Relaxed surfaces of ScNbO4 (I41/a)

Miller indices refer to the conventional cell with roughly a = 9.5 Å, c = 6.3 Å. A slab's termination, or an adsorbate's site, needn't be the most stable one. Unless it was free, the lattice is the bulk crystal's, which may come from another functional.

A (110) slab (8 Nb, 32 O and 8 Sc atoms), relaxed in r2SCAN:
48
Lattice="6.2763 0 0 3.1382 6.7428 0 0 0 27.7063" pbc="T T F"
O 6.362 6.665 7.306
O 6.165 0.091 7.424
Nb 7.775 6.741 8.428
Sc 1.582 0.001 8.532
O 1.68 2.165 8.55
O 4.576 4.6 8.603
O 4.612 2.076 8.678
O 7.971 4.692 8.684
Sc 6.282 3.407 8.95
Nb 3.135 3.352 9.013
O 6.343 6.704 9.947
O 6.268 0.064 10.047
O 3.104 3.304 10.853
O 6.359 3.427 10.909
Nb 9.394 6.714 11.889
Sc 6.28 6.723 11.955
O 1.496 1.367 12.112
O 7.96 5.372 12.115
O 4.602 5.458 12.099
O 4.814 1.264 12.182
Sc 4.719 3.364 12.268
Nb 7.794 3.325 12.373
O 3.032 3.349 13.497
O 6.364 3.411 13.558
O 3.226 6.704 14.149
O 3.032 0.022 14.209
Nb 1.517 0.046 15.333
Sc 4.719 0.007 15.438
O 4.814 2.107 15.525
O 1.496 2.004 15.595
O 4.822 4.742 15.592
O 7.74 4.656 15.607
Sc 3.142 3.391 15.751
Nb 6.256 3.401 15.817
O 3.221 6.687 16.797
O 3.104 0.068 16.853
O 6.268 3.308 17.659
O 3.205 3.41 17.759
Nb 3.135 0.019 18.694
Sc 3.144 6.708 18.757
O 4.612 1.295 19.029
O 4.833 5.422 19.022
O 7.714 5.514 19.104
O 1.68 1.206 19.156
Sc 1.582 3.37 19.174
Nb 4.636 3.373 19.278
O 6.165 3.281 20.282
O 3.224 3.449 20.4

A (213) slab (24 Nb, 96 O and 24 Sc atoms), relaxed in r2SCAN with the first 60 atoms held:
144
Lattice="7.4373 0 0 1.3241 20.4276 0 0 0 27.7142" pbc="T T F"
O 5.117 5.077 11.633
O 1.981 15.267 11.801
O 3.121 0.303 11.98
O 2.525 3.722 11.963
Sc 1.324 7.073 11.983
Nb 5.043 7.073 11.983
O 7.56 10.425 12.003
O 6.965 13.844 11.987
Nb 1.986 17.287 11.983
Nb 5.705 17.287 11.983
O 1.991 19.307 12.166
O 4.969 9.07 12.333
O 0.66 1.479 12.519
O 4.955 11.667 12.701
O 3.265 6.914 12.76
O 7.581 17.218 12.751
Sc 0.662 3.537 12.923
Sc 4.381 3.537 12.923
Nb 1.324 13.751 12.923
Sc 5.043 13.751 12.923
O 5.496 0.159 13.085
O 2.505 10.283 13.094
O 5.131 15.834 13.144
O 0.664 5.594 13.326
O 5.117 18.432 13.512
O 0.657 8.194 13.679
O 2.525 17.076 13.842
Sc 0 0 13.862
Nb 3.719 0 13.862
O 6.236 3.352 13.882
O 5.64 6.77 13.865
Nb 0.662 10.214 13.862
Nb 4.381 10.214 13.862
O 3.121 13.658 13.858
O 8.104 12.234 14.044
O 3.645 1.996 14.212
O 8.097 14.833 14.397
O 3.631 4.594 14.58
O 6.256 10.144 14.629
O 3.265 20.268 14.639
Sc 3.719 6.677 14.801
Nb 7.437 6.677 14.801
Sc 4.381 16.891 14.801
Sc 8.099 16.891 14.801
O 1.181 3.21 14.972
O 3.806 8.76 15.022
O 5.496 13.514 14.963
O 8.102 18.949 15.204
O 3.793 11.358 15.39
O 6.77 1.121 15.558
Nb 3.057 3.14 15.74
Nb 6.775 3.14 15.74
O 1.797 6.584 15.736
O 1.201 10.003 15.72
Nb 3.719 13.354 15.74
Sc 7.437 13.354 15.74
O 5.64 20.124 15.744
O 6.236 16.706 15.76
O 6.78 5.16 15.922
O 3.645 15.35 16.09
O 1.022 0.661 7.573
O 3.167 8.745 7.772
O 7.703 19.292 7.875
O 4.946 18.327 8.242
Nb 6.8 0.624 8.338
Sc 4.279 20.269 8.25
O 6.279 2.579 8.543
O 3.387 15.584 8.829
O 4.602 0.541 8.978
O 6.268 5.428 8.978
Sc 6.79 18.027 9.149
Sc 3.384 17.451 9.253
O 3.767 4.045 9.39
Sc 6.509 7.318 9.381
Nb 3.695 8.873 9.401
O 5.748 9.245 9.372
O 8.092 14.359 9.417
O 3.223 19.584 9.731
O 6.302 12.3 9.755
O 1.875 1.955 9.937
Nb 5.816 3.831 9.889
O 4.525 7.196 10.096
O 3.714 10.727 10.098
Sc 2.69 14.357 10.072
O 1.411 17.434 10.139
O 6.978 0.399 10.19
Nb 2.123 4.036 10.201
Nb 6.459 14.105 10.17
O 1.643 5.837 10.328
O 6.168 16.245 10.342
O 2.087 8.705 10.572
Sc 5.695 10.734 10.816
O 7.504 3.747 10.862
O 6.226 18.804 10.894
Nb 1.415 0.505 11.042
Sc 5.018 0.529 11.007
O 4.541 14.007 10.963
Sc 2.007 10.677 11.154
O 5.056 2.507 11.263
O 6.865 7.369 11.294
O 3.825 17.303 11.273
O 1.933 12.684 11.46
O 6.827 7.769 16.308
O 4.873 3.087 16.446
Sc 6.729 9.68 16.522
O 1.905 13.258 16.55
Sc 3.702 19.977 16.517
Sc 3.05 9.803 16.579
O 3.634 17.926 16.596
O 2.632 1.597 16.879
Nb 7.575 20.129 16.864
O 4.105 6.55 17.03
O 1.229 16.469 16.957
O 6.835 11.765 17.069
O 2.525 4.242 17.33
O 7.41 2.998 17.523
Nb 2.257 6.074 17.49
O 4.287 13.11 17.611
O 6.756 14.487 17.558
Nb 3.033 16.329 17.557
Nb 6.589 16.584 17.555
O 4.945 9.683 17.688
O 1.955 20.328 17.657
O 7.048 18.367 17.845
Sc 6.007 5.961 17.957
O 2.213 8.388 17.987
O 5.428 0.821 18.061
Sc 1.322 1.844 18.387
O 2.307 10.988 18.353
O 4.942 16.488 18.392
Sc 4.496 2.701 18.516
O 0.739 6.183 18.49
Nb 6.306 12.743 18.545
Sc 2.306 13.185 18.503
O 5.24 4.501 18.858
O 2.623 15.104 18.912
O 5.57 7.655 19.356
Nb 1.858 9.534 19.354
O 7.926 12.883 19.409
O 2.838 2.285 19.458
Nb 5.304 9.407 19.491
O 7.416 9.586 19.62
O 5.437 11.529 19.677
O 3.5 9.392 20.352

A (201) slab (24 Nb, 96 O and 24 Sc atoms), relaxed in r2SCAN with the first 51 atoms held:
144
Lattice="9.5358 0 0 0 15.7639 0 0 0 25.9292" pbc="T T F"
O 0.938 13.908 10.886
O 8.131 12.457 11.247
O 8.02 4.589 11.253
O 3.252 4.428 11.375
O 3.363 12.308 11.36
Nb 2.384 2.692 11.516
Sc 7.152 2.692 11.516
Nb 2.384 10.573 11.516
Sc 7.152 10.573 11.516
O 1.516 0.955 11.656
O 1.405 8.839 11.672
O 6.284 0.794 11.779
O 6.173 8.69 11.785
O 3.829 7.239 12.146
O 8.611 7.299 12.239
O 3.829 14.959 12.269
O 8.611 15.032 12.352
Sc 0 5.383 12.465
Sc 4.768 5.383 12.465
Nb 0 13.265 12.465
Nb 4.768 13.265 12.465
O 0.925 11.498 12.578
O 0.925 3.467 12.691
O 5.706 11.571 12.661
O 5.706 3.528 12.784
O 3.363 2.076 13.145
O 3.252 9.973 13.151
O 8.131 1.927 13.258
O 8.02 9.811 13.274
Sc 2.384 0.193 13.414
Nb 7.152 0.193 13.414
Sc 2.384 8.075 13.414
Nb 7.152 8.075 13.414
O 6.284 6.338 13.555
O 6.173 14.222 13.571
O 1.516 6.177 13.678
O 1.405 14.073 13.684
O 8.597 12.622 14.044
O 3.843 12.682 14.137
O 8.597 4.578 14.167
O 3.843 4.651 14.25
Nb 0 2.884 14.363
Nb 4.768 2.884 14.363
Sc 0 10.766 14.363
Sc 4.768 10.766 14.363
O 5.693 1.117 14.477
O 0.938 1.19 14.56
O 5.693 8.85 14.59
O 0.938 8.911 14.683
O 8.131 7.459 15.043
O 8.02 15.356 15.049
O 2.099 14.862 6.659
O 3.567 9.015 7.324
O 3.745 1.604 7.376
O 8.296 9.302 7.418
O 8.347 1.569 7.478
O 1.902 6.129 7.601
Nb 2.604 0.153 7.919
O 6.57 5.857 7.887
O 6.437 13.824 7.915
Sc 7.224 7.838 7.957
Sc 7.221 15.657 8.004
Nb 2.47 7.784 8.116
O 3.625 11.975 8.379
O 3.855 4.13 8.53
O 8.701 12.238 8.47
O 8.748 4.228 8.569
Sc 4.625 10.403 8.654
Sc 9.316 10.353 8.686
O 1.017 0.798 8.783
Nb 9.311 2.454 8.763
Nb 4.678 2.554 8.81
O 5.772 0.797 8.91
O 0.976 8.57 8.95
O 5.712 8.523 9.011
Nb 7.255 12.945 9.34
O 3.332 14.846 9.286
Sc 2.327 5.112 9.468
Nb 7.232 5.175 9.45
O 8.209 6.939 9.494
O 3.401 6.964 9.514
O 8.119 14.832 9.516
O 6.275 3.398 9.626
Sc 2.509 12.911 9.568
O 6.293 11.275 9.651
O 1.468 3.231 9.815
O 1.466 11.128 9.924
O 3.819 1.822 10.308
O 8.563 1.789 10.291
O 8.536 9.523 10.37
O 3.77 9.591 10.38
O 5.727 6.096 10.634
Nb 4.867 7.845 10.633
Sc 4.894 15.628 10.56
Sc 0.062 15.676 10.601
O 0.952 6.181 10.707
Nb 0.015 7.871 10.658
O 5.675 13.781 10.831
O 3.38 7.339 15.162
Nb 2.442 13.509 15.203
Sc 7.262 13.525 15.202
O 3.308 15.188 15.229
Nb 2.386 5.58 15.292
Sc 7.258 5.682 15.297
O 6.153 3.799 15.531
O 1.407 3.883 15.472
O 6.142 11.665 15.647
O 1.405 11.823 15.582
O 3.927 2.31 16.023
O 8.64 2.38 16.065
O 3.813 10.029 16.128
O 8.542 10.115 16.251
O 1.023 14.387 16.336
O 5.764 14.368 16.348
O 1.045 6.537 16.388
O 5.783 6.603 16.427
Nb 4.651 8.274 16.382
Sc 4.804 0.525 16.478
Sc 0.113 0.579 16.528
Nb 0.079 8.347 16.481
O 3.359 4.966 16.892
O 8.173 12.694 16.949
O 3.429 12.78 16.917
O 8.107 4.777 17.029
Nb 6.933 3.165 17.112
Nb 6.98 10.921 17.101
Sc 2.245 10.953 17.177
O 6.391 1.412 17.344
Sc 2.203 3.131 17.288
O 1.548 1.347 17.434
O 6.113 9.37 17.403
O 1.332 9.256 17.477
Nb 0.15 13.489 17.74
Nb 4.946 13.524 17.745
Sc 0.068 5.635 17.94
Sc 4.833 5.713 17.885
O 8.761 7.526 17.895
O 4.028 7.594 17.965
O 5.9 4.054 18.38
O 6.061 12.103 18.446
O 9.112 15.043 18.407
O 4.398 15.1 18.384
O 1.217 4.254 18.535
O 1.242 12.215 18.53

A (112) slab (16 Nb, 64 O and 16 Sc atoms), relaxed in r2SCAN with the first 40 atoms held:
96
Lattice="7.4373 0 0 0 13.4857 0 0 0 26.7728" pbc="T T F"
Sc 0 0 11.234
Nb 3.719 0 11.234
Nb 0 6.743 11.234
Sc 3.719 6.743 11.234
O 3.645 2.025 11.303
O 3.631 4.649 11.306
O 1.201 10.164 11.681
O 1.181 3.333 11.887
O 1.941 13.436 12.026
O 1.797 6.781 12.174
O 6.773 8.02 12.544
O 6.78 5.397 12.556
Nb 3.057 3.371 12.657
Nb 6.775 3.371 12.657
Sc 3.057 10.114 12.657
Sc 6.775 10.114 12.657
O 6.77 1.346 12.758
O 6.777 12.208 12.77
O 4.316 13.447 13.14
O 4.172 6.792 13.288
O 4.932 3.41 13.427
O 4.912 10.065 13.633
O 2.482 2.094 14.009
O 2.469 4.717 14.011
Sc 2.395 0 14.08
Nb 6.113 0 14.08
Nb 2.395 6.743 14.08
Sc 6.113 6.743 14.08
O 2.32 8.768 14.148
O 2.307 11.392 14.151
O 7.314 3.421 14.527
O 7.294 10.076 14.732
O 0.617 6.693 14.871
O 0.473 0.038 15.019
O 5.449 1.278 15.389
O 5.456 12.14 15.401
Sc 1.732 3.371 15.502
Sc 5.451 3.371 15.502
Nb 1.732 10.114 15.502
Nb 5.451 10.114 15.502
O 1.839 1.08 6.816
O 6.908 6.833 7.597
O 4.41 1.788 8.334
Nb 2.366 1.431 8.416
O 5.135 4.783 8.358
Nb 5.275 6.624 8.476
Sc 1.312 6.821 8.536
O 4.886 8.638 8.456
O 4.912 11.448 8.514
Sc 5.158 13.395 8.61
O 2.379 3.352 8.862
O 3.251 6.656 8.95
O 2.389 10.057 9.058
O 3.189 13.346 9.338
O 0.753 1.407 9.599
Sc 4.371 3.432 9.637
Nb 4.443 10.004 9.628
O 0.363 12.066 9.73
Sc 0.666 3.412 9.929
O 0.667 5.487 9.861
O 0.596 8.073 9.895
Nb 0.759 10.292 9.911
O 5.635 6.653 10.343
O 5.549 0.184 10.484
O 6.219 10.019 10.554
O 6.216 3.316 10.789
O 3.731 8.817 11.151
O 3.805 11.524 11.221
O 5.535 5.389 15.637
O 5.455 8.103 15.563
O 2.944 6.651 15.934
O 3.522 10.189 16.236
O 2.78 0.12 16.322
O 3.583 3.342 16.573
Sc 1.03 6.787 16.786
O 1.189 8.8 16.843
Nb 0.934 13.335 16.815
O 1.058 11.416 16.904
O 0.923 2.062 17.003
O 0.967 4.666 17.072
Nb 4.987 6.797 17.181
Sc 4.77 13.412 17.276
O 5.93 10.155 17.374
O 6.732 6.951 17.832
O 6.936 0.025 17.909
O 4.144 8.093 18.131
Nb 0.562 3.349 18.282
O 4.353 5.273 18.266
Sc 0.368 9.943 18.256
Sc 3.726 10.183 18.328
Nb 3.965 3.381 18.409
O 4.176 12.055 18.422
O 4.376 1.614 18.456
O 6.199 3.438 18.602
O 1.955 10.076 19.227
O 2.197 3.387 19.3

A (101) slab (8 Nb, 32 O and 8 Sc atoms), relaxed in r2SCAN with the first 20 atoms held:
48
Lattice="7.4373 0 0 1.3241 7.3185 0 0 0 24.5623" pbc="T T F"
O 5.496 0.353 10.242
Sc 0 0 10.952
Nb 3.719 0 10.952
Sc 0.662 3.659 10.952
Sc 4.381 3.659 10.952
O 3.265 6.965 11.662
O 3.645 1.839 11.802
O 6.236 3.234 11.831
O 8.102 5.545 11.87
O 5.64 6.542 12.693
O 1.181 2.817 12.849
O 3.631 4.256 12.824
O 6.77 0.648 12.878
Nb 3.057 2.553 13.573
Nb 6.775 2.553 13.573
Sc 3.719 6.212 13.573
Nb 7.437 6.212 13.573
O 2.482 0.851 14.321
O 4.932 2.289 14.297
O 6.78 4.458 14.267
O 7.064 1.202 7.495
O 3.837 4.934 7.534
O 6.166 6.434 7.511
O 1.914 2.876 7.576
Nb 1.252 1.298 8.35
Sc 5.184 1.028 8.374
Nb 2.219 4.736 8.38
Nb 5.758 4.889 8.407
O 5.145 3.028 8.871
O 7.594 4.47 8.865
O 2.035 6.58 8.911
O 3.132 0.699 9.094
O 0.666 1.791 10.014
O 2.561 4.059 10.04
O 5.15 5.443 10.079
O 1.829 5.894 14.316
O 7.367 1.933 15.226
O 2.533 3.283 15.236
O 6.893 6.887 15.225
O 4.182 5.473 15.496
Nb 2.266 5.392 16.124
Sc 1.907 1.424 16.201
Sc 5.304 1.595 16.247
Sc 6.131 4.905 16.208
O 8.188 4.679 16.849
O 2.265 7.034 16.893
O 3.595 1.123 16.981
O 5.572 3.336 17.025

A (123) slab (24 Nb, 96 O and 24 Sc atoms), relaxed in r2SCAN with the first 54 atoms held:
144
Lattice="7.4373 0 0 -1.3241 20.4276 0 0 0 27.1282" pbc="T T F"
O 4.172 20.367 11.389
O 3.631 4.614 11.602
O -0.667 14.899 11.622
O 3.645 2.015 11.965
O -0.66 12.303 12
O 4.932 17.036 11.997
Sc 0 0 12.179
Nb 3.719 0 12.179
O 1.797 6.846 12.165
Sc -0.662 10.214 12.179
Sc 3.057 10.214 12.179
O 4.316 13.582 12.194
O 1.181 3.392 12.361
O 6.773 8.125 12.359
O 2.469 18.412 12.394
O 6.78 5.528 12.737
O 2.482 15.814 12.757
O 1.941 0.061 12.97
Nb 3.057 3.537 13.119
Nb 6.775 3.537 13.119
Sc 2.395 13.751 13.119
Nb 6.113 13.751 13.119
O -0.123 17.2 13.085
O 4.912 10.301 13.152
O 4.172 7.012 13.267
O 6.77 1.545 13.501
O 2.307 11.687 13.481
O 2.32 9.089 13.844
O 4.932 3.682 13.876
O 5.453 19.376 13.878
O 0.473 13.919 14.043
O 4.316 0.228 14.072
Nb 2.395 7.073 14.058
Sc 6.113 7.073 14.058
Sc 1.732 17.287 14.058
Sc 5.451 17.287 14.058
O -0.143 10.465 14.24
O 5.449 15.198 14.238
O 2.469 5.058 14.272
O 2.482 2.46 14.635
O 5.456 12.602 14.615
O 0.617 7.134 14.848
Sc 2.395 0.396 14.997
Nb 6.113 0.396 14.997
O -0.123 3.846 14.963
Nb 1.732 10.61 14.997
Nb 5.451 10.61 14.997
O 3.588 17.374 15.031
O 2.848 14.086 15.145
O 5.446 8.618 15.379
O 0.983 18.76 15.359
O 0.996 16.162 15.722
O 5.453 6.022 15.756
O 3.608 10.755 15.754
O 2.834 16.328 7.496
O -0.291 6.009 7.829
O 4.984 8.196 8.205
O 0.759 18.653 8.264
Sc 1.135 16.511 8.417
O 4.964 4.448 8.523
Nb 5.475 6.182 8.541
Sc 4.35 16.354 8.596
O 5.601 19.816 8.57
Sc 1.65 5.371 8.678
O 2.607 9.762 8.661
O 0.583 14.666 8.656
O 0.424 11.57 8.913
O 4.749 1.549 9.028
O 2.199 3.506 9.169
O 3.231 6.363 9.217
O 5.283 13.455 9.34
Nb 4.445 9.47 9.44
Nb 0.902 9.919 9.441
O 6.271 16.71 9.377
Nb -0.207 19.718 9.387
Sc 3.718 20.138 9.414
O 3.609 17.915 9.689
O 0.55 7.91 9.751
Sc 4.198 3.1 9.929
Sc 0.016 13.413 9.911
O 6.192 9.911 10.091
O 3.569 15.33 10.152
O 0.554 5.146 10.296
O 0.714 1.013 10.444
Sc 0.681 2.995 10.411
O 5.657 6.486 10.391
Nb 3.816 13.256 10.416
O 1.765 20.148 10.395
O 3.83 11.291 10.479
O 1.22 16.809 10.524
O 3.805 8.66 10.952
O 1.943 13.347 10.986
O -0.717 18.839 10.985
Sc 3.699 6.545 11.197
Nb 0.094 6.78 11.209
Nb -0.575 16.788 11.171
O 6.224 3.186 11.33
O 1.232 10.166 11.253
Nb 3.14 16.936 11.281
Sc 1.718 3.93 15.819
Sc 5.41 4.031 15.771
Sc 4.726 14.247 15.838
O 0.509 0.59 15.905
O 2.937 7.287 15.916
Nb 1.019 14.269 15.905
O 1.164 12.183 16.113
O 6.002 17.648 16.126
O 5.499 1.923 16.164
O -0.745 14.148 16.611
O 4.232 19.727 16.609
Sc 1.05 7.631 16.723
O 1.254 9.671 16.663
Nb 3.99 17.587 16.801
O 5.973 10.893 16.913
O 3.624 4.001 16.965
Nb 0.295 17.611 17.026
Nb 4.985 7.476 17.112
O 2.847 0.82 17.312
O 1.005 5.485 17.256
O 4.452 15.809 17.279
O 4.397 13.013 17.523
O 0.963 2.857 17.579
O 2.341 17.763 17.601
Nb 0.951 0.568 17.726
O 6.7 7.683 17.726
Sc 4.035 10.799 17.706
O 1.826 14.44 17.746
Sc 4.89 1.036 17.836
Sc 0.303 11.484 17.794
O 4.084 8.895 17.976
O -0.174 19.193 18.109
O -0.246 16.337 18.244
O 4.339 6.16 18.398
Nb 0.59 4.327 18.604
Sc 6.143 14.494 18.576
O 6.855 0.947 18.67
Nb 3.105 13.539 18.739
Nb 3.997 4.287 18.758
O 6.202 4.388 18.904
O 2.525 11.725 18.867
O -0.37 12.837 18.983
O 4.374 2.516 19.133
O 2.241 4.452 19.627
O 4.337 14.354 19.811

A (103) slab (24 Nb, 96 O and 24 Sc atoms), relaxed in r2SCAN with the first 52 atoms held:
144
Lattice="9.5358 0 0 -4.7679 14.6439 0 0 0 26.9721" pbc="T T F"
O 3.363 3.252 11.328
O -0.938 10.52 11.348
O 3.843 10.627 11.317
O 6.284 1.39 11.537
O 1.516 1.434 11.735
O 0.925 8.715 11.736
O 5.706 8.824 11.72
Sc 0 0 11.946
Sc 4.768 0 11.946
Sc -2.384 7.322 11.946
Nb 2.384 7.322 11.946
O -0.938 5.82 12.172
O 3.843 5.929 12.156
O 3.252 13.21 12.157
O -1.516 13.254 12.355
O 5.706 4.124 12.544
O 0.925 4.017 12.575
O 1.405 11.392 12.564
O -3.363 11.432 12.746
Nb 2.384 2.665 12.968
Sc 7.152 2.665 12.968
Nb 0 9.987 12.968
Nb 4.768 9.987 12.968
O 3.363 8.541 13.189
O 8.597 1.206 13.392
O 3.843 1.312 13.36
O -1.405 8.582 13.372
O 1.516 6.72 13.581
O 6.284 6.763 13.779
O -3.843 14.044 13.78
O 0.938 14.154 13.764
Sc 0 5.33 13.989
Sc 4.768 5.33 13.989
Nb -2.384 12.652 13.989
Sc 2.384 12.652 13.989
O 3.252 3.896 14.2
O 3.829 11.149 14.215
O -0.925 11.259 14.199
O 8.02 3.939 14.398
O 1.405 2.078 14.607
O 5.693 9.347 14.619
O 0.938 9.453 14.587
O 6.173 2.118 14.79
Nb 0 0.673 15.011
Nb 4.768 0.673 15.011
Nb -2.384 7.994 15.011
Sc 2.384 7.994 15.011
O -1.405 13.871 15.233
O 3.829 6.536 15.435
O -0.925 6.642 15.404
O 3.363 13.911 15.415
O -3.252 12.049 15.624
O -2.767 10.493 6.514
O 1.47 5.292 7.508
O 5.195 12.969 7.453
O 6.389 5.354 7.666
Nb 5.773 11.148 7.75
O 0.99 12.777 7.663
O 4.078 10.254 7.934
Sc 0.158 4.017 8.028
Sc 4.698 4.079 8.001
Sc 2.309 11.353 8.043
O 3.443 2.687 8.091
O 8.071 2.656 8.362
O 1.223 0.864 8.501
O 1.032 8.205 8.506
O 5.756 7.941 8.579
O 6.031 0.734 8.656
Sc 2.057 6.579 8.849
Nb 6.91 6.563 8.961
O -1.486 12.657 9.025
Nb 0.044 13.738 8.995
Nb -4.592 14.137 8.977
O -0.84 5.32 9.261
O 3.871 5.314 9.329
O 3.268 12.603 9.32
O -3.29 10.66 9.541
Nb 7.042 1.888 9.683
Sc 2.544 1.996 9.661
O 5.667 3.426 9.701
O 1.011 3.513 9.745
O 1.49 10.744 9.7
Sc 4.768 9.143 9.843
Sc 0.081 9.085 9.878
O 3.841 0.449 10.119
O 8.53 0.529 10.115
O -1.507 7.831 10.101
O 3.229 7.95 10.323
O -3.789 13.448 10.492
O 6.175 6.029 10.61
O 0.865 13.236 10.607
O 1.391 6.133 10.778
Sc -2.268 11.949 10.798
Nb -0.127 4.573 10.93
Nb 2.476 11.939 10.946
Nb 4.691 4.599 10.954
O 8.12 3.215 11.191
O 5.73 4.772 15.849
O 1.513 12.101 15.834
Sc 2.313 3.402 15.876
O 0.902 4.854 15.854
Sc 0.056 10.709 15.879
Nb 7.119 3.351 15.964
Sc 4.84 10.762 15.958
O 3.777 1.85 16.237
O 8.596 1.998 16.23
O -1.539 9.31 16.25
O 3.326 9.272 16.513
O 5.65 0.061 16.721
O 0.896 0.186 16.687
O 6.163 7.532 16.751
O 1.358 7.482 16.867
Sc -2.317 13.601 17.044
Nb 4.929 6.099 17.127
Nb -0.042 6.005 17.222
Nb 2.317 13.437 17.171
O -1.41 4.546 17.293
O 3.387 4.56 17.34
O -1.025 11.872 17.411
O 3.868 11.991 17.427
O 6.266 2.673 17.686
O 1.539 2.689 17.818
O 0.838 9.947 17.756
Nb 2.518 8.55 17.97
Sc -0.251 1.5 18.097
Sc 4.464 1.461 18.084
Sc -2.122 8.887 18.088
O 5.667 10.071 18.092
O -1.055 7.198 18.238
O 3.279 14.58 18.217
O 3.685 7.168 18.327
O -1.399 14.574 18.416
O 5.752 5.402 18.613
Nb 2.409 3.968 18.768
O 1.03 5.376 18.764
Nb 0.014 11.257 18.768
O 1.461 12.553 18.772
Sc 7.166 3.88 18.951
Nb 4.329 11.036 19.015
O 8.609 2.722 19.439
O 2.927 9.744 19.45
O 3.702 2.926 19.569
O -1.178 10.125 19.601
O 4.966 12.012 20.281

A (100) slab (12 Nb, 48 O and 12 Sc atoms), relaxed in r2SCAN with the first 32 atoms held:
72
Lattice="6.2763 0 0 0 9.5358 0 0 0 28.737" pbc="T T F"
O 3.232 3.363 11.737
O 3.045 8.131 11.737
O 6.175 3.252 11.751
O 0.101 8.02 11.751
O 4.614 0.925 12.218
O 1.663 5.693 12.218
O 1.671 0.938 12.328
O 4.606 5.706 12.328
Sc 0 0 13.197
Nb 3.138 0 13.197
Sc 0 4.768 13.197
Nb 3.138 4.768 13.197
O 1.671 3.829 14.065
O 4.606 8.597 14.065
O 4.614 3.843 14.175
O 1.663 8.611 14.175
O 6.175 1.516 14.642
O 0.101 6.284 14.642
O 3.232 1.405 14.656
O 3.045 6.173 14.656
Sc 1.569 2.384 15.581
Nb 4.707 2.384 15.581
Nb 1.569 7.152 15.581
Sc 4.707 7.152 15.581
O 3.24 3.252 16.519
O 6.183 3.363 16.505
O 3.037 8.02 16.519
O 0.093 8.131 16.505
O 4.801 0.925 16.986
O 1.476 5.693 16.986
O 1.468 0.938 17.096
O 4.809 5.706 17.096
O 1.415 0.475 7.426
O 4.862 5.243 7.426
O 4.768 0.801 7.465
O 1.509 5.569 7.465
Nb 6.172 0.166 8.44
Nb 0.104 4.934 8.44
Sc 3.124 0.051 8.459
Sc 3.153 4.819 8.459
O 1.472 3.655 9.159
O 4.805 8.423 9.159
O 4.772 3.694 9.389
O 1.504 8.462 9.389
O 3.213 1.439 9.89
O 6.219 1.363 9.911
O 0.058 6.13 9.911
O 3.063 6.207 9.89
Sc 1.572 2.384 10.793
Nb 4.686 2.464 10.815
Nb 1.59 7.232 10.815
Sc 4.704 7.152 10.793
Sc 3.149 0.004 17.986
Nb 6.253 0.078 17.961
Nb 0.023 4.846 17.961
Sc 3.128 4.772 17.986
O 1.465 3.756 18.809
O 4.811 8.524 18.809
O 4.773 3.817 18.945
O 1.504 8.585 18.945
O 6.194 1.296 19.403
O 0.082 6.064 19.403
O 3.237 1.309 19.579
O 3.039 6.077 19.579
Sc 1.542 2.427 20.296
Nb 4.617 2.555 20.35
Sc 4.735 7.195 20.296
Nb 1.66 7.322 20.35
O 3.183 3.203 21.28
O 3.093 7.971 21.28
O 6.122 2.814 21.39
O 0.155 7.581 21.39

A (001) slab (16 Nb, 64 O and 16 Sc atoms), relaxed in r2SCAN:
96
Lattice="9.5358 0 0 0 9.5358 0 0 0 26.0865" pbc="T T F"
O 8.247 1.17 7.293
O 1.288 3.598 7.293
O 3.34 1.395 7.45
O 6.196 3.373 7.45
O 8.194 6.128 7.54
O 1.342 8.176 7.54
Sc 4.744 0.116 7.718
Sc 4.792 4.652 7.718
O 3.37 6.238 7.669
O 6.166 8.065 7.669
Nb 9.509 0.019 7.929
Nb 0.027 4.749 7.929
Sc 2.443 2.414 8.804
Sc 7.093 2.354 8.804
Nb 7.09 7.032 8.869
Nb 2.446 7.272 8.869
O 1.01 5.717 9.141
O 8.525 8.586 9.141
O 5.669 0.937 9.213
O 0.855 1.016 9.151
O 3.866 3.831 9.213
O 8.681 3.752 9.151
O 5.754 5.68 9.165
O 3.781 8.623 9.165
O 8.087 6.273 10.54
O 1.449 8.031 10.54
O 3.329 6.21 10.557
O 6.207 8.094 10.557
O 3.318 1.391 10.672
O 6.218 3.377 10.672
O 8.089 1.465 10.769
O 1.447 3.303 10.769
Nb 4.639 4.83 10.81
Nb 4.897 9.474 10.81
Sc 0.011 4.87 10.911
Sc 9.525 9.434 10.911
Nb 2.338 2.251 12.037
Nb 7.198 2.517 12.037
O 5.777 0.914 12.163
O 3.759 3.854 12.163
O 5.635 5.697 12.163
Sc 7.213 7.115 12.158
Sc 2.323 7.188 12.158
O 3.901 8.607 12.163
O 0.984 0.922 12.378
O 8.551 3.846 12.378
O 0.857 5.761 12.457
O 8.679 8.543 12.457
O 3.377 1.527 13.629
O 6.159 3.241 13.629
O 8.074 1.4 13.709
O 1.462 3.368 13.709
Sc 4.804 0.061 13.928
Sc 4.731 4.707 13.928
O 8.066 6.143 13.924
O 3.313 6.285 13.924
O 6.223 8.019 13.924
O 1.47 8.161 13.924
Nb 9.403 0.046 14.05
Nb 0.133 4.722 14.05
Sc 2.486 2.373 15.175
Sc 7.05 2.395 15.175
O 0.919 0.937 15.317
O 8.617 3.831 15.317
Nb 7.09 7.023 15.276
Nb 2.446 7.281 15.276
O 0.993 5.702 15.415
O 8.543 8.602 15.415
O 5.647 0.935 15.546
O 3.889 3.833 15.546
O 5.71 5.713 15.53
O 3.826 8.591 15.53
O 3.333 1.374 16.945
O 8.168 1.529 16.936
O 1.368 3.239 16.936
O 6.202 3.394 16.945
O 3.297 6.165 16.922
O 8.089 6.25 16.873
O 1.447 8.053 16.873
O 6.239 8.138 16.922
Nb 4.648 4.83 17.217
Nb 4.888 9.474 17.217
Sc 9.506 4.827 17.283
Sc 0.03 9.477 17.283
Nb 2.365 2.357 18.157
Nb 7.17 2.411 18.157
O 5.681 5.754 18.418
Sc 2.268 7.128 18.369
Sc 7.268 7.176 18.369
O 3.854 8.55 18.418
O 5.792 1.042 18.546
O 3.744 3.726 18.546
O 0.989 5.724 18.636
O 8.546 8.58 18.636
O 1.214 1.096 18.793
O 8.322 3.672 18.793
